Relaxed structures from a DFT study of Ge on N's site in AlN (P63mc)

They can include metastable forms, forms that only their symmetry keeps from distorting, and reference structures, such as a clean host or a free molecule. Many lattices were held, and may come from another functional. Learned potentials proposed many of the starting structures, and made any amorphous part.

A supercell with the defect (80 Al, 1 Ge and 79 N atoms, charge +1, net moment 2 μB), relaxed in HSE06:
160
Lattice="-12.4285 0 0 6.2142 -5.3817 9.9579 -1.5536 13.4542 0" pbc="T T T"
Al -12.432 1.777 0.008
Al -6.218 1.796 0.018
Al -3.109 1.804 0.025
Al -7.765 4.477 -0.001
Al -4.662 4.481 0.009
Al -1.558 4.478 -0.001
Al -6.205 7.168 0.005
Al -3.117 7.169 0.005
Al -7.762 9.877 0.01
Al -1.558 9.876 0.008
Al -12.426 12.557 0.009
Al -9.321 12.556 0.013
Al -6.208 12.561 0
N -10.874 4.385 1.769
Al -10.875 6.246 1.802
N -9.275 7.205 1.808
N -0.045 7.205 1.807
N -10.873 -0.906 1.902
N -7.765 -0.905 1.908
N -4.654 -0.889 1.9
N -1.564 -0.902 1.895
N -9.315 1.77 1.893
N -6.216 1.796 1.914
N -3.107 1.803 1.917
N -0.003 1.772 1.9
N -7.778 4.487 1.905
N -4.661 4.482 1.909
N -1.543 4.489 1.906
N -6.214 7.171 1.901
N -3.108 7.174 1.901
N -10.875 9.858 1.898
N -7.762 9.872 1.902
N -4.662 9.868 1.897
N -1.558 9.87 1.898
Al -10.873 0.885 2.487
Al -7.761 0.886 2.494
Al -4.66 0.903 2.497
Al -1.563 0.889 2.489
Al -9.323 3.562 2.475
Al -6.218 3.588 2.5
Al -3.103 3.593 2.502
Al 0.003 3.565 2.477
Al -7.771 6.282 2.482
Al -4.661 6.277 2.483
Al -1.55 6.285 2.482
Al -9.317 8.979 2.483
Al -6.212 8.969 2.482
Al -3.11 8.972 2.483
Al -0.005 8.979 2.485
Al -10.874 11.656 2.492
Al -7.757 11.668 2.488
Al -4.665 11.66 2.491
Al -1.561 11.666 2.481
Ge 1.551 6.24 4.225
N -9.32 -1.789 4.39
N -6.183 -1.758 4.391
N -3.119 -1.796 4.396
N -0.021 -1.755 4.38
N -7.738 0.867 4.394
N -4.656 0.914 4.403
N -1.59 0.874 4.391
N 1.554 0.877 4.391
N -9.271 3.474 4.377
N -0.05 3.477 4.379
N -6.22 3.593 4.403
N -3.101 3.6 4.404
N -7.739 6.298 4.391
N -4.66 6.276 4.38
N -1.583 6.302 4.392
N -6.208 8.969 4.387
N -3.113 8.977 4.39
N -9.265 9.083 4.383
N -0.058 9.085 4.385
Al -7.758 -0.913 4.972
Al -4.648 -0.869 4.991
Al -1.575 -0.898 4.975
Al 1.551 -0.909 4.979
Al -9.289 1.712 4.979
Al -0.034 1.713 4.976
Al -6.21 1.796 4.987
Al -3.111 1.805 4.988
Al -7.787 4.482 4.979
Al -4.661 4.488 4.973
Al -1.534 4.487 4.98
Al -6.176 7.181 4.981
Al -3.146 7.185 4.981
Al -7.716 9.933 4.976
Al -4.664 9.868 4.976
Al -1.603 9.941 4.983
Al 1.553 9.883 4.986
Al 1.555 4.118 5.057
Al -9.07 7.402 5.108
Al -0.252 7.405 5.11
N -6.207 -3.589 6.873
N -3.107 -3.599 6.872
N -0.007 -3.579 6.884
N 3.107 -3.588 6.888
N -7.771 -0.907 6.868
N -4.656 -0.888 6.91
N -1.552 -0.903 6.869
N 1.551 -0.904 6.881
N -6.21 1.792 6.907
N -3.11 1.796 6.907
N 0 1.78 6.875
N 3.106 1.78 6.876
N 1.553 4.435 6.914
N -7.78 4.49 6.877
N -4.661 4.496 6.869
N -1.54 4.493 6.878
N -9.288 7.206 6.941
N -6.212 7.174 6.879
N -3.108 7.176 6.879
N -0.034 7.21 6.943
Al -6.226 -1.801 7.45
Al -3.091 -1.81 7.447
Al -6.215 3.607 7.445
Al -3.105 3.609 7.446
Al 1.552 6.274 7.439
Al -0.002 -1.789 7.479
Al 3.104 -1.791 7.473
Al -7.777 0.88 7.453
Al -4.659 0.901 7.492
Al -1.545 0.882 7.455
Al 1.553 0.887 7.472
Al -0.018 3.566 7.495
Al 3.124 3.566 7.495
Al -7.748 6.271 7.5
Al -4.66 6.283 7.475
Al -1.573 6.273 7.503
Al -6.212 8.968 7.472
Al -3.107 8.969 7.475
Al -0.004 9.009 7.518
Al 3.107 9.004 7.513
N -6.244 -1.821 9.335
N -3.076 -1.824 9.333
N -1.53 0.882 9.345
N 4.637 0.883 9.343
N -6.219 3.619 9.338
N -3.102 3.62 9.34
N 1.55 6.273 9.346
N -4.662 -4.488 9.368
N -1.545 -4.494 9.371
N 1.554 -4.471 9.398
N 4.651 -4.48 9.392
N 0.001 -1.795 9.377
N 3.104 -1.793 9.374
N 1.553 0.891 9.371
N -0.007 3.579 9.382
N 3.113 3.581 9.382
N -7.766 6.281 9.384
N -4.659 6.283 9.371
N -1.554 6.281 9.387
N -4.66 0.892 9.478
Al -4.659 -1.007 9.852
Al -6.292 1.841 9.87
Al -3.03 1.842 9.871
Al -3.098 -3.61 9.956
Al -4.661 4.493 9.953
Al 1.552 4.485 9.954
Al 3.097 7.172 9.955
